Relaxed structures from a DFT study of Sb on P's site at the antiphase boundary on (110) in GaP (F-43m); after sliding sideways from the ideal structure

They can include metastable forms, forms that only their symmetry keeps from distorting, and reference structures, such as a clean host or a free molecule. Many lattices were held, and may come from another functional. Learned potentials proposed many of the starting structures, and made any amorphous part.

A periodic cell with the fault and a point defect at one site (108 Ga, 107 P and 1 Sb atoms), relaxed in r2SCAN:
216
Lattice="0 10.9329 0 -11.5961 0 0 0 0 34.8195" pbc="T T T"
Ga -9.669 2.943 0.91
Ga -5.807 2.94 0.944
Ga -1.934 2.94 0.944
P -7.736 4.311 0.927
P -3.871 4.295 0.92
P -0.005 4.311 0.926
Ga -9.668 8.417 0.946
Ga -5.796 8.422 0.937
Ga -1.945 8.422 0.937
P -7.735 9.78 0.928
P -3.87 9.791 0.924
P -0.006 9.779 0.928
P -9.669 1.582 2.846
Ga -7.72 5.705 2.832
Ga -3.871 5.657 2.839
Ga -0.022 5.705 2.832
Ga -7.733 0.211 2.855
Ga -3.871 0.205 2.862
Ga -0.01 0.211 2.855
P -5.802 1.576 2.894
P -1.94 1.576 2.894
P -9.669 7.049 2.888
P -5.78 7.045 2.868
P -1.962 7.044 2.867
Ga -9.668 3.073 4.686
Ga -5.805 2.96 4.826
Ga -1.936 2.96 4.826
P -3.87 4.317 4.776
P -7.71 4.363 4.752
P -0.03 4.363 4.753
Ga -9.669 8.416 4.838
Ga -5.785 8.395 4.819
Ga -1.956 8.394 4.819
P -7.711 9.745 4.752
P -0.03 9.744 4.753
P -3.87 9.78 4.786
Sb -9.667 1.464 6.723
Ga -3.868 0.086 6.806
P -5.768 1.51 6.753
P -1.97 1.511 6.753
Ga -7.737 5.546 6.803
Ga -3.869 5.538 6.8
Ga -0.001 5.546 6.803
P -9.667 6.969 6.761
P -5.798 6.959 6.764
P -1.94 6.959 6.764
Ga -7.564 10.898 6.794
Ga -0.175 10.897 6.795
P -5.804 2.582 8.688
P -1.931 2.583 8.688
Ga -7.719 4.036 8.686
Ga -3.867 3.997 8.652
Ga -0.014 4.035 8.685
P -5.774 8.017 8.71
P -1.96 8.017 8.709
P -9.665 8.059 8.684
Ga -7.694 9.429 8.672
Ga -0.04 9.429 8.672
Ga -3.867 9.465 8.651
P -9.664 2.691 8.882
Ga -5.799 1.131 10.61
Ga -1.932 1.132 10.61
Ga -9.664 6.611 10.614
Ga -5.774 6.596 10.64
Ga -1.957 6.595 10.639
Ga -9.663 1.143 10.679
P -3.866 5.215 10.679
P -7.715 5.271 10.692
P -0.015 5.27 10.691
P -11.594 10.707 10.663
P -7.733 10.707 10.662
P -3.865 10.707 10.663
P -5.802 2.513 12.55
P -1.927 2.513 12.55
P -9.662 2.523 12.602
Ga -7.728 3.888 12.597
Ga -3.864 3.868 12.599
Ga 0 3.888 12.597
P -9.662 7.992 12.55
P -5.789 7.996 12.559
P -1.939 7.996 12.558
Ga -7.728 9.355 12.589
Ga -3.864 9.366 12.597
Ga 0 9.356 12.589
Ga -9.662 1.154 14.529
Ga -5.801 1.154 14.498
Ga -1.926 1.155 14.498
P -7.727 5.259 14.516
P -3.864 5.253 14.511
P 0 5.259 14.515
Ga -9.662 6.622 14.493
Ga -5.793 6.623 14.498
Ga -1.934 6.623 14.497
P -11.593 10.72 14.515
P -7.73 10.72 14.515
P -3.863 10.731 14.517
P -5.797 2.525 16.435
P -1.929 2.525 16.435
Ga -11.594 3.893 16.44
Ga -7.728 3.893 16.44
Ga -3.863 3.89 16.436
P -9.661 7.988 16.434
P -5.793 7.989 16.437
P -1.932 7.989 16.437
Ga -11.594 9.353 16.437
Ga -7.727 9.353 16.437
Ga -3.863 9.358 16.437
P -9.661 2.527 16.456
Ga -9.661 1.157 18.387
Ga -5.796 1.158 18.375
Ga -1.929 1.158 18.375
P -11.594 5.262 18.361
P -7.727 5.261 18.361
P -3.862 5.258 18.358
Ga -9.66 6.625 18.376
Ga -5.793 6.625 18.377
Ga -1.931 6.625 18.377
P -11.593 10.725 18.358
P -7.728 10.725 18.358
P -3.862 10.727 18.358
P -9.66 2.527 20.324
P -5.795 2.526 20.317
P -1.929 2.526 20.317
Ga -11.593 3.892 20.28
Ga -7.727 3.892 20.28
Ga -3.862 3.891 20.279
P -9.66 7.993 20.318
P -5.793 7.993 20.319
P -1.93 7.993 20.319
Ga -11.593 9.358 20.279
Ga -7.726 9.358 20.279
Ga -3.862 9.359 20.279
P -3.862 5.25 22.197
P -11.593 5.252 22.198
P -7.727 5.251 22.198
P -11.593 10.717 22.198
P -7.727 10.717 22.198
P -3.862 10.718 22.198
Ga -9.66 1.142 22.255
Ga -5.795 1.143 22.251
Ga -1.929 1.143 22.251
Ga -9.66 6.609 22.252
Ga -5.794 6.609 22.252
Ga -1.93 6.609 22.252
P -9.661 2.596 24.167
P -5.796 2.596 24.167
P -1.93 2.596 24.167
Ga -11.594 4.013 24.207
Ga -7.729 4.013 24.207
Ga -3.863 4.013 24.207
P -9.661 8.063 24.168
P -5.796 8.063 24.167
P -1.931 8.063 24.167
Ga -11.594 9.48 24.207
Ga -7.728 9.48 24.207
Ga -3.863 9.48 24.207
Ga -11.595 0.092 26.051
Ga -7.73 0.092 26.051
Ga -3.864 0.093 26.051
P -9.662 1.51 26.09
P -5.797 1.51 26.091
P -1.931 1.51 26.091
Ga -7.729 5.559 26.05
Ga -3.864 5.558 26.051
Ga 0.001 5.559 26.05
P -9.662 6.976 26.091
P -5.797 6.976 26.09
P -1.932 6.976 26.09
Ga -9.664 2.963 28.003
Ga -5.799 2.962 28.007
Ga -1.932 2.962 28.007
Ga -9.663 8.429 28.007
Ga -5.797 8.429 28.006
Ga -1.933 8.429 28.006
P -7.731 4.321 28.06
P -3.865 4.32 28.06
P 0 4.322 28.06
P -7.73 9.787 28.061
P -3.865 9.788 28.061
P 0 9.787 28.061
P -9.665 1.577 29.933
P -5.8 1.579 29.942
P -1.934 1.579 29.941
P -9.665 7.045 29.941
P -5.798 7.045 29.939
P -1.935 7.045 29.939
Ga -7.732 0.212 29.98
Ga -3.867 0.214 29.981
Ga -0.002 0.212 29.98
Ga -7.732 5.681 29.979
Ga -3.867 5.679 29.98
Ga -0.002 5.681 29.979
Ga -9.666 2.948 31.87
Ga -5.802 2.949 31.883
Ga -1.934 2.949 31.883
P -7.734 4.314 31.9
P -3.868 4.311 31.901
P -0.002 4.314 31.899
Ga -9.666 8.411 31.885
Ga -5.799 8.412 31.882
Ga -1.937 8.412 31.882
P -7.733 9.774 31.9
P -3.868 9.779 31.901
P -0.003 9.774 31.9
Ga -7.735 0.211 33.82
Ga -3.869 0.22 33.821
Ga -0.004 0.21 33.821
P -9.667 1.576 33.8
P -5.805 1.58 33.821
P -1.933 1.58 33.82
Ga -7.733 5.68 33.824
Ga -3.869 5.677 33.825
Ga -0.005 5.68 33.824
P -9.667 7.046 33.827
P -5.8 7.047 33.822
P -1.938 7.047 33.822

A periodic cell with the fault and a point defect at one site (108 Ga, 107 P and 1 Sb atoms), relaxed in r2SCAN:
216
Lattice="0 10.9329 0 -11.5961 0 0 0 0 34.8195" pbc="T T T"
P -7.732 4.306 0.932
P -3.869 4.306 0.932
P -0.002 4.308 0.88
Ga -9.65 8.432 0.927
Ga -5.8 8.386 0.938
Ga -1.951 8.432 0.927
P -7.711 9.772 0.907
P -3.89 9.772 0.907
P -0.003 9.778 0.928
Ga -9.661 2.942 0.95
Ga -5.8 2.938 0.954
Ga -1.939 2.941 0.95
Ga -0.002 5.782 2.705
Ga -7.715 0.178 2.84
Ga -3.884 0.178 2.84
Ga -0.002 0.201 2.861
P -9.639 1.536 2.874
P -1.96 1.537 2.875
P -5.8 1.569 2.899
Ga -7.736 5.67 2.854
Ga -3.864 5.67 2.854
P -5.8 7.035 2.898
P -9.641 7.081 2.869
P -1.958 7.081 2.869
Ga -9.521 2.839 4.848
Ga -2.076 2.84 4.848
Ga -5.799 2.96 4.838
P -7.705 4.319 4.788
P -3.893 4.319 4.788
Sb -0.001 4.322 4.794
Ga -9.664 8.424 4.842
Ga -5.799 8.411 4.842
Ga -1.934 8.424 4.842
P -7.726 9.777 4.786
P -3.872 9.777 4.786
P -0.001 9.78 4.786
Ga -7.701 0.052 6.821
Ga -3.895 0.052 6.821
Ga 0 0.072 6.804
P -9.634 1.452 6.79
P -5.798 1.505 6.763
P -1.962 1.453 6.79
Ga -7.736 5.549 6.809
Ga -3.86 5.549 6.81
P -9.649 7.007 6.801
P -5.798 6.964 6.771
P -1.947 7.007 6.8
Ga 0 5.668 6.967
P -9.66 2.587 8.688
P -5.798 2.589 8.69
P -1.935 2.587 8.689
Ga -7.73 4.006 8.654
Ga -3.865 4.006 8.654
Ga 0 4.012 8.694
P -5.798 8.03 8.709
P -9.645 8.087 8.723
P -1.95 8.087 8.723
Ga -7.702 9.471 8.68
Ga -3.893 9.471 8.68
Ga 0 9.483 8.668
Ga -9.662 1.147 10.617
Ga -1.932 1.147 10.617
Ga -5.797 1.153 10.623
Ga -9.662 6.608 10.622
Ga -5.797 6.588 10.623
Ga -1.932 6.608 10.622
P -11.595 5.246 10.703
P -7.735 5.24 10.669
P -3.859 5.24 10.669
P -7.724 10.726 10.676
P -3.87 10.726 10.676
P 0.001 10.724 10.674
P -5.796 7.99 12.547
P -9.663 2.525 12.556
P -5.796 2.533 12.556
P -1.93 2.525 12.557
Ga -11.594 3.891 12.616
Ga -7.733 3.892 12.595
Ga -3.86 3.892 12.595
P -9.661 7.995 12.554
P -1.932 7.994 12.554
Ga -11.595 9.36 12.591
Ga -7.728 9.36 12.591
Ga -3.865 9.36 12.591
Ga -9.661 1.157 14.496
Ga -5.796 1.16 14.495
Ga -1.932 1.157 14.497
P -11.594 5.265 14.527
P -7.73 5.264 14.512
P -3.863 5.264 14.512
Ga -9.662 6.629 14.499
Ga -5.796 6.628 14.494
Ga -1.931 6.629 14.498
P -11.595 10.726 14.514
P -7.728 10.727 14.513
P -3.865 10.727 14.513
P -9.662 2.526 16.435
P -5.797 2.528 16.434
P -1.932 2.526 16.435
Ga -11.595 3.892 16.443
Ga -7.73 3.894 16.433
Ga -3.864 3.894 16.434
P -9.662 7.995 16.437
P -5.797 7.992 16.435
P -1.932 7.995 16.437
Ga -11.595 9.36 16.436
Ga -7.728 9.36 16.436
Ga -3.865 9.36 16.436
Ga -9.662 1.16 18.374
Ga -5.797 1.161 18.374
Ga -1.932 1.16 18.374
P -7.73 5.261 18.356
P -3.864 5.261 18.357
P 0.001 5.262 18.362
Ga -9.662 6.626 18.375
Ga -5.797 6.625 18.373
Ga -1.932 6.626 18.375
P -7.729 10.729 18.357
P -3.865 10.729 18.357
P 0.001 10.729 18.357
P -9.663 2.526 20.317
P -5.798 2.527 20.316
P -1.933 2.526 20.317
Ga -7.731 3.892 20.276
Ga -3.865 3.892 20.276
Ga 0 3.891 20.278
P -9.663 7.993 20.317
P -5.798 7.993 20.316
P -1.933 7.994 20.317
Ga -7.73 9.358 20.276
Ga -3.866 9.358 20.276
Ga 0 9.359 20.276
Ga -9.663 1.141 22.249
Ga -5.798 1.142 22.249
Ga -1.933 1.141 22.249
P -7.731 5.25 22.195
P -3.866 5.25 22.195
P 0 5.25 22.195
Ga -9.664 6.608 22.249
Ga -5.798 6.608 22.249
Ga -1.933 6.608 22.249
P -7.731 10.716 22.195
P -3.866 10.716 22.195
P 0 10.716 22.196
P -9.664 2.594 24.165
P -5.799 2.595 24.165
P -1.934 2.594 24.165
Ga -7.732 4.011 24.205
Ga -3.866 4.012 24.205
Ga -0.001 4.011 24.203
P -9.664 8.061 24.165
P -5.799 8.06 24.165
P -1.934 8.062 24.165
Ga -7.731 9.478 24.204
Ga -3.867 9.478 24.204
Ga -0.001 9.478 24.205
Ga -7.731 0.09 26.047
Ga -3.868 0.09 26.047
Ga -0.001 0.09 26.048
Ga -7.733 5.556 26.048
Ga -3.866 5.556 26.048
Ga -0.001 5.557 26.042
P -9.664 1.507 26.088
P -5.799 1.508 26.088
P -1.935 1.507 26.088
P -9.665 6.974 26.087
P -5.8 6.973 26.088
P -1.934 6.974 26.087
Ga -9.665 2.959 28.004
Ga -5.8 2.961 28.005
Ga -1.935 2.959 28.004
P -0.002 4.318 28.049
Ga -9.665 8.427 28.002
Ga -5.8 8.425 28.004
Ga -1.935 8.427 28.002
P -7.733 4.319 28.059
P -3.867 4.319 28.059
P -7.732 9.785 28.056
P -3.868 9.785 28.056
P -0.002 9.785 28.058
P -9.665 1.573 29.937
P -5.8 1.577 29.939
P -1.936 1.573 29.937
P -9.666 7.045 29.936
P -5.8 7.043 29.939
P -1.935 7.045 29.936
Ga -7.732 0.21 29.976
Ga -3.869 0.21 29.976
Ga -0.002 0.208 29.979
Ga -7.734 5.679 29.978
Ga -3.866 5.679 29.978
Ga -0.002 5.679 29.963
Ga -9.666 2.941 31.879
Ga -1.936 2.941 31.879
Ga -5.801 2.95 31.878
P -7.736 4.309 31.897
P -3.865 4.309 31.897
P -0.003 4.305 31.873
Ga -9.665 8.411 31.88
Ga -5.801 8.409 31.883
Ga -1.936 8.411 31.88
P -7.732 9.776 31.898
P -3.869 9.776 31.898
P -0.003 9.776 31.902
Ga -7.726 0.219 33.816
Ga -3.875 0.219 33.816
Ga -0.002 0.213 33.825
P -9.665 1.579 33.824
P -5.801 1.59 33.819
P -1.936 1.579 33.824
Ga -7.737 5.671 33.823
Ga -3.864 5.671 33.823
Ga -0.003 5.673 33.785
P -9.666 7.043 33.819
P -5.801 7.029 33.817
P -1.935 7.043 33.819

A periodic cell with the fault and a point defect at one site (108 Ga, 107 P and 1 Sb atoms), relaxed in r2SCAN:
216
Lattice="0 10.9329 0 -11.5961 0 0 0 0 34.8195" pbc="T T T"
Ga -9.662 3.044 0.807
Ga -5.799 2.936 0.949
Ga -1.929 2.935 0.949
P -7.704 4.345 0.909
P -3.864 4.3 0.934
P -0.023 4.345 0.909
Ga -5.776 8.376 0.933
Ga -1.951 8.377 0.933
P -7.703 9.73 0.907
P -0.024 9.729 0.907
P -3.864 9.769 0.936
Ga -9.661 8.397 0.952
Ga -7.585 0.086 2.862
Ga -0.143 0.086 2.861
Ga -3.865 0.205 2.866
Sb -9.662 1.57 2.915
P -5.769 1.574 2.904
P -1.959 1.573 2.904
Ga -7.728 5.678 2.862
Ga -3.864 5.662 2.862
Ga 0 5.678 2.862
P -9.662 7.04 2.903
P -5.79 7.035 2.902
P -1.938 7.036 2.902
P -3.865 4.313 4.793
P -7.704 4.36 4.818
P -0.026 4.36 4.818
Ga -9.663 8.414 4.847
P -7.702 9.74 4.819
P -0.027 9.74 4.819
P -3.865 9.776 4.794
Ga -5.8 2.954 4.851
Ga -1.93 2.954 4.85
Ga -5.779 8.39 4.867
Ga -1.951 8.39 4.867
Ga -9.664 3.074 5.002
Ga -7.731 0.095 6.806
Ga -3.866 0.084 6.804
Ga -0.001 0.095 6.806
P -9.664 1.528 6.812
P -5.797 1.505 6.77
P -1.935 1.505 6.77
Ga -3.866 5.531 6.822
Ga -7.716 5.575 6.831
Ga -0.016 5.575 6.831
P -9.664 6.975 6.778
P -5.78 6.966 6.798
P -1.952 6.967 6.798
P -9.665 2.593 8.741
P -5.804 2.588 8.698
P -1.93 2.588 8.697
Ga -7.735 4.012 8.666
Ga -3.867 3.996 8.664
Ga 0.001 4.012 8.666
P -9.665 8.066 8.698
P -5.794 8.073 8.707
P -1.939 8.073 8.707
Ga -11.595 9.486 8.657
Ga -7.735 9.486 8.657
Ga -3.867 9.49 8.664
Ga -9.666 1.14 10.642
Ga -5.803 1.143 10.619
Ga -1.932 1.143 10.619
Ga -9.666 6.612 10.616
Ga -5.799 6.614 10.619
Ga -1.937 6.614 10.619
P -7.731 5.255 10.673
P -3.868 5.251 10.666
P -0.004 5.256 10.673
P -7.733 10.716 10.674
P -3.868 10.724 10.674
P -0.002 10.715 10.674
P -9.666 2.531 12.565
P -5.801 2.53 12.55
P -1.935 2.53 12.55
Ga -7.733 3.897 12.593
Ga -3.868 3.896 12.588
Ga -0.004 3.897 12.593
P -9.666 7.994 12.551
P -5.799 7.995 12.554
P -1.938 7.995 12.554
Ga -7.733 9.357 12.592
Ga -3.868 9.362 12.591
Ga -0.004 9.357 12.592
Ga -9.667 1.16 14.501
Ga -5.802 1.162 14.492
Ga -1.936 1.161 14.492
P -7.734 5.264 14.513
P -3.869 5.261 14.511
P -0.004 5.264 14.513
Ga -9.667 6.627 14.494
Ga -5.8 6.627 14.495
Ga -1.937 6.627 14.495
P -7.734 10.729 14.51
P -3.869 10.73 14.511
P -0.004 10.729 14.511
P -9.667 2.527 16.437
P -5.802 2.527 16.433
P -1.936 2.527 16.433
Ga -7.734 3.893 16.433
Ga -3.869 3.893 16.432
Ga -0.004 3.893 16.433
P -9.667 7.994 16.432
P -5.801 7.994 16.433
P -1.937 7.994 16.433
Ga -7.734 9.36 16.432
Ga -3.869 9.361 16.432
Ga -0.004 9.36 16.432
Ga -9.666 1.158 18.373
Ga -5.801 1.159 18.371
Ga -1.935 1.159 18.371
P -7.733 5.262 18.355
P -3.868 5.261 18.354
P -0.003 5.261 18.355
Ga -9.666 6.626 18.371
Ga -5.8 6.626 18.371
Ga -1.936 6.625 18.371
P -7.733 10.727 18.354
P -3.868 10.728 18.354
P -0.003 10.727 18.354
P -9.665 2.526 20.314
P -5.799 2.526 20.313
P -1.934 2.526 20.313
Ga -7.732 3.891 20.273
Ga -3.867 3.891 20.273
Ga -0.001 3.891 20.273
P -9.665 7.992 20.314
P -5.799 7.992 20.314
P -1.934 7.992 20.314
Ga -7.732 9.357 20.273
Ga -3.867 9.357 20.273
Ga -0.002 9.356 20.273
Ga -9.664 1.139 22.244
Ga -5.799 1.14 22.246
Ga -1.933 1.14 22.246
P -7.731 5.249 22.192
P -3.866 5.248 22.193
P -0.001 5.248 22.192
Ga -9.664 6.606 22.246
Ga -5.798 6.606 22.246
Ga -1.933 6.606 22.246
P -7.731 10.714 22.192
P -3.866 10.715 22.192
P -0.001 10.714 22.192
P -9.663 2.592 24.157
P -5.798 2.592 24.162
P -1.932 2.591 24.162
Ga -7.731 4.009 24.201
Ga -3.865 4.008 24.202
Ga 0 4.009 24.201
P -9.663 8.059 24.162
P -5.797 8.059 24.162
P -1.933 8.059 24.161
Ga -7.73 9.475 24.202
Ga -3.865 9.476 24.202
Ga 0 9.475 24.201
Ga -7.73 0.087 26.045
Ga -3.865 0.088 26.046
Ga 0 0.087 26.045
Ga -7.73 5.555 26.044
Ga -3.865 5.553 26.045
Ga 0 5.555 26.043
P -9.663 1.504 26.079
P -5.798 1.505 26.086
P -1.932 1.505 26.086
P -9.663 6.971 26.085
P -5.797 6.971 26.084
P -1.933 6.971 26.084
Ga -9.662 2.96 27.988
Ga -5.798 2.959 28.001
Ga -1.93 2.959 28.001
Ga -9.662 8.422 28.001
Ga -5.796 8.423 27.999
Ga -1.933 8.423 27.999
P -11.595 4.318 28.054
P -7.73 4.319 28.054
P -3.864 4.316 28.056
P -7.729 9.78 28.054
P -3.864 9.783 28.056
P 0.001 9.78 28.054
P -9.662 1.57 29.912
P -5.799 1.573 29.934
P -1.928 1.574 29.934
P -9.662 7.042 29.939
P -5.795 7.042 29.935
P -1.933 7.042 29.935
Ga -11.594 0.205 29.973
Ga -7.729 0.205 29.973
Ga -3.864 0.214 29.973
Ga -7.728 5.676 29.975
Ga -3.864 5.674 29.976
Ga 0.001 5.676 29.974
Ga -9.661 2.938 31.845
Ga -5.8 2.937 31.878
Ga -1.927 2.937 31.879
P -11.594 4.307 31.894
P -7.729 4.307 31.894
P -3.863 4.292 31.89
Ga -9.661 8.412 31.882
Ga -5.789 8.416 31.873
Ga -1.938 8.416 31.872
P -7.727 9.776 31.899
P -3.863 9.786 31.896
P 0.001 9.775 31.899
Ga -7.724 0.208 33.827
Ga -3.863 0.205 33.831
Ga -0.002 0.208 33.827
P -9.661 1.576 33.778
P -5.795 1.574 33.825
P -1.931 1.574 33.826
Ga -7.712 5.696 33.805
Ga -3.863 5.65 33.812
Ga -0.014 5.697 33.805
P -9.661 7.044 33.82
P -5.773 7.038 33.8
P -1.953 7.039 33.8

A periodic cell with the fault and a point defect at one site (108 Ga, 107 P and 1 Sb atoms), relaxed in r2SCAN:
216
Lattice="0 10.9329 0 -11.5961 0 0 0 0 34.8195" pbc="T T T"
P -7.703 4.305 0.941
P -3.892 4.305 0.942
Sb 0 4.307 0.94
P -7.724 9.765 0.941
P -3.871 9.765 0.941
P 0.001 9.771 0.942
Ga -9.522 2.822 0.962
Ga -2.073 2.822 0.962
Ga -5.797 2.939 0.959
Ga -9.663 8.408 0.959
Ga -5.798 8.393 0.958
Ga -1.932 8.408 0.959
Ga -7.71 0.174 2.888
Ga -3.886 0.174 2.888
Ga 0.001 0.197 2.871
P -9.637 1.53 2.937
P -1.959 1.529 2.937
P -5.798 1.569 2.909
Ga -7.733 5.668 2.874
Ga -3.862 5.668 2.873
P -5.798 7.033 2.91
P -9.637 7.081 2.939
P -1.958 7.081 2.939
Ga 0 5.785 3.021
Ga -9.659 2.957 4.849
Ga -5.798 2.953 4.846
Ga -1.936 2.957 4.849
P -7.729 4.316 4.796
P -3.866 4.316 4.796
P 0 4.32 4.847
P -7.706 9.78 4.823
P -3.889 9.78 4.823
P 0.001 9.784 4.803
Ga -9.645 8.447 4.873
Ga -5.798 8.397 4.865
Ga -1.95 8.447 4.873
Ga -7.723 0.098 6.821
Ga -3.872 0.098 6.822
Ga 0 0.092 6.811
P -9.662 1.508 6.772
P -5.798 1.517 6.778
P -1.933 1.508 6.772
Ga -7.736 5.549 6.812
Ga -3.859 5.549 6.812
P -9.663 6.975 6.779
P -5.797 6.955 6.781
P -1.932 6.975 6.779
Ga 0.001 5.556 6.851
P -9.664 2.591 8.699
P -5.798 2.601 8.701
P -1.931 2.591 8.699
Ga -7.735 4.011 8.66
Ga -3.861 4.01 8.66
Ga 0 4.01 8.683
P -9.662 8.063 8.701
P -5.798 8.058 8.695
P -1.933 8.063 8.701
Ga -7.729 9.479 8.66
Ga -3.866 9.479 8.66
Ga 0 9.479 8.657
Ga -9.663 1.14 10.615
Ga -5.798 1.144 10.615
Ga -1.933 1.14 10.615
Ga -9.664 6.61 10.617
Ga -5.798 6.609 10.614
Ga -1.933 6.61 10.618
P -7.732 5.251 10.668
P -3.865 5.251 10.668
P 0 5.252 10.685
P -7.729 10.717 10.67
P -3.867 10.716 10.67
P 0 10.716 10.668
P -9.664 2.526 12.549
P -5.799 2.528 12.549
P -1.934 2.526 12.549
P -5.799 7.992 12.548
Ga -7.732 3.893 12.587
Ga -3.866 3.893 12.587
Ga -0.001 3.891 12.597
P -9.664 7.994 12.55
P -1.934 7.994 12.55
Ga -7.73 9.359 12.589
Ga -3.867 9.359 12.589
Ga -0.001 9.359 12.588
Ga -9.664 1.159 14.491
Ga -5.799 1.16 14.491
Ga -1.934 1.159 14.491
P -7.732 5.261 14.508
P -3.866 5.261 14.508
P -0.001 5.262 14.513
Ga -9.664 6.626 14.491
Ga -5.799 6.625 14.49
Ga -1.934 6.626 14.491
P -7.731 10.728 14.509
P -3.867 10.728 14.509
P -0.001 10.728 14.508
P -9.664 2.526 16.43
P -5.799 2.527 16.43
P -1.934 2.526 16.43
Ga -7.732 3.893 16.429
Ga -3.866 3.893 16.43
Ga -0.001 3.892 16.432
P -9.664 7.993 16.43
P -5.799 7.992 16.429
P -1.934 7.993 16.43
Ga -7.731 9.359 16.43
Ga -3.867 9.359 16.43
Ga -0.001 9.36 16.429
Ga -9.664 1.158 18.368
Ga -5.799 1.159 18.368
Ga -1.934 1.158 18.368
P -7.732 5.261 18.351
P -3.866 5.261 18.351
P -0.001 5.262 18.351
Ga -9.664 6.626 18.368
Ga -5.799 6.626 18.368
Ga -1.934 6.626 18.368
P -7.731 10.727 18.351
P -3.867 10.727 18.351
P -0.001 10.727 18.351
P -9.664 2.526 20.31
P -5.799 2.527 20.31
P -1.933 2.526 20.31
Ga -7.731 3.892 20.27
Ga -3.866 3.892 20.27
Ga 0 3.891 20.268
P -9.664 7.993 20.31
P -5.799 7.992 20.311
P -1.933 7.993 20.31
Ga -7.731 9.358 20.271
Ga -3.866 9.358 20.271
Ga -0.001 9.358 20.271
Ga -9.663 1.142 22.244
Ga -5.798 1.142 22.244
Ga -1.933 1.142 22.244
P -7.731 5.249 22.19
P -3.865 5.249 22.19
P 0 5.25 22.184
Ga -9.663 6.608 22.243
Ga -5.798 6.607 22.244
Ga -1.933 6.608 22.243
P -7.73 10.717 22.189
P -3.866 10.717 22.189
P 0 10.717 22.19
P -9.663 2.594 24.16
P -5.798 2.595 24.16
P -1.933 2.594 24.16
Ga -7.731 4.012 24.2
Ga -3.865 4.012 24.2
Ga 0 4.012 24.191
P -9.663 8.062 24.157
P -5.798 8.06 24.159
P -1.933 8.062 24.157
Ga -7.73 9.478 24.198
Ga -3.867 9.478 24.198
Ga 0 9.478 24.199
Ga -7.728 0.089 26.041
Ga -3.867 0.089 26.041
Ga 0 0.088 26.044
Ga -7.732 5.558 26.043
Ga -3.864 5.558 26.043
Ga 0 5.561 26.026
P -9.663 1.504 26.081
P -5.798 1.509 26.083
P -1.933 1.504 26.081
P -9.663 6.976 26.08
P -5.798 6.974 26.083
P -1.932 6.977 26.08
Ga -9.663 2.957 27.997
Ga -5.798 2.966 27.997
Ga -1.932 2.957 27.997
P 0 4.315 28.027
Ga -9.662 8.428 27.998
Ga -5.798 8.425 28.001
Ga -1.933 8.428 27.998
P -7.734 4.318 28.051
P -3.862 4.318 28.052
P -7.728 9.787 28.053
P -3.867 9.787 28.053
P 0.001 9.787 28.057
P -9.662 1.579 29.937
P -5.797 1.589 29.932
P -1.933 1.579 29.937
Ga 0.001 5.674 29.937
P -9.662 7.043 29.931
P -5.797 7.027 29.927
P -1.933 7.043 29.931
Ga -7.723 0.219 29.968
Ga -3.872 0.219 29.968
Ga 0 0.214 29.978
Ga -7.734 5.671 29.974
Ga -3.861 5.671 29.975
P 0 4.309 31.849
Ga -9.659 2.942 31.887
Ga -5.798 2.938 31.89
Ga -1.937 2.941 31.886
P -7.729 4.306 31.902
P -3.866 4.306 31.902
Ga -9.646 8.431 31.863
Ga -5.797 8.385 31.87
Ga -1.949 8.431 31.863
P -7.708 9.771 31.876
P -3.887 9.771 31.876
P 0.001 9.777 31.897
Ga 0 5.782 33.676
Ga -7.711 0.176 33.812
Ga -3.884 0.176 33.812
Ga 0.001 0.199 33.832
P -9.636 1.533 33.807
P -1.959 1.533 33.806
P -5.797 1.569 33.831
Ga -7.733 5.669 33.827
Ga -3.862 5.669 33.827
P -5.798 7.035 33.828
P -9.638 7.081 33.802
P -1.957 7.081 33.802
